Relaxed point defects in Y2O2Se (P-3m1)

Each is one defect in a periodic cell, named by the atoms that it adds and removes. Nearby atoms may have rearranged, and its site needn't be the most stable one. Unless it was free, the lattice is the bulk crystal's, which may come from another functional.

One interstitial H atom (HO20Se10Y20, charge +1), relaxed in r2SCAN:
51
Lattice="-5.7487 -3.319 -6.8044 -5.7487 -3.319 6.8044 -7.6649 6.638 0" pbc="T T T"
Y -5.752 -1.107 -4.877
Y -9.58 -1.108 -4.837
Y -11.492 2.219 -4.828
O -13.408 1.12 -4.256
O -9.568 1.094 -4.26
O -7.625 -2.196 -4.223
O -3.872 -2.184 -4.218
O -13.413 -1.098 -2.557
O -9.611 -1.133 -2.563
O -15.355 2.184 -2.561
O -11.466 2.192 -2.556
O -7.661 2.243 -2.568
O -5.752 -1.108 -2.366
Y -7.806 -2.304 -1.974
Y -11.528 -2.221 -1.993
Y -17.263 1.085 -1.998
Y -13.411 1.102 -1.984
Y -9.568 1.083 -1.992
Y -5.745 1.264 -1.972
Y -11.361 4.348 -1.969
H -5.765 -1.112 -1.376
Se -13.417 -3.328 -0.001
Se -9.615 -3.336 0.001
Se -5.749 -3.305 -0.037
Se -15.334 0.009 0.005
Se -11.49 -0.008 -0.004
Se -7.654 -0.01 -0.039
Se -3.831 -0.005 -0.031
Se -0.004 0.002 -0.001
Se -9.538 3.303 -0.009
Se -5.743 3.353 0.004
Y -7.661 -4.417 1.967
Y -13.413 -1.104 1.962
Y -9.575 -1.103 1.969
Y -5.745 -1.106 1.98
Y -11.489 2.214 1.959
Y -7.655 2.215 1.974
Y -9.575 5.523 1.97
O -7.672 -2.211 2.536
O -3.836 -2.213 2.525
O -13.408 1.121 2.524
O -9.568 1.113 2.528
O -5.754 1.104 2.53
O -11.491 -2.259 2.583
O -9.577 -1.071 4.242
O -5.756 -1.115 4.244
O -15.302 2.207 4.241
O -11.487 2.211 4.237
Y -7.666 -2.206 4.811
Y -13.395 1.125 4.804
Y -9.57 1.133 4.811
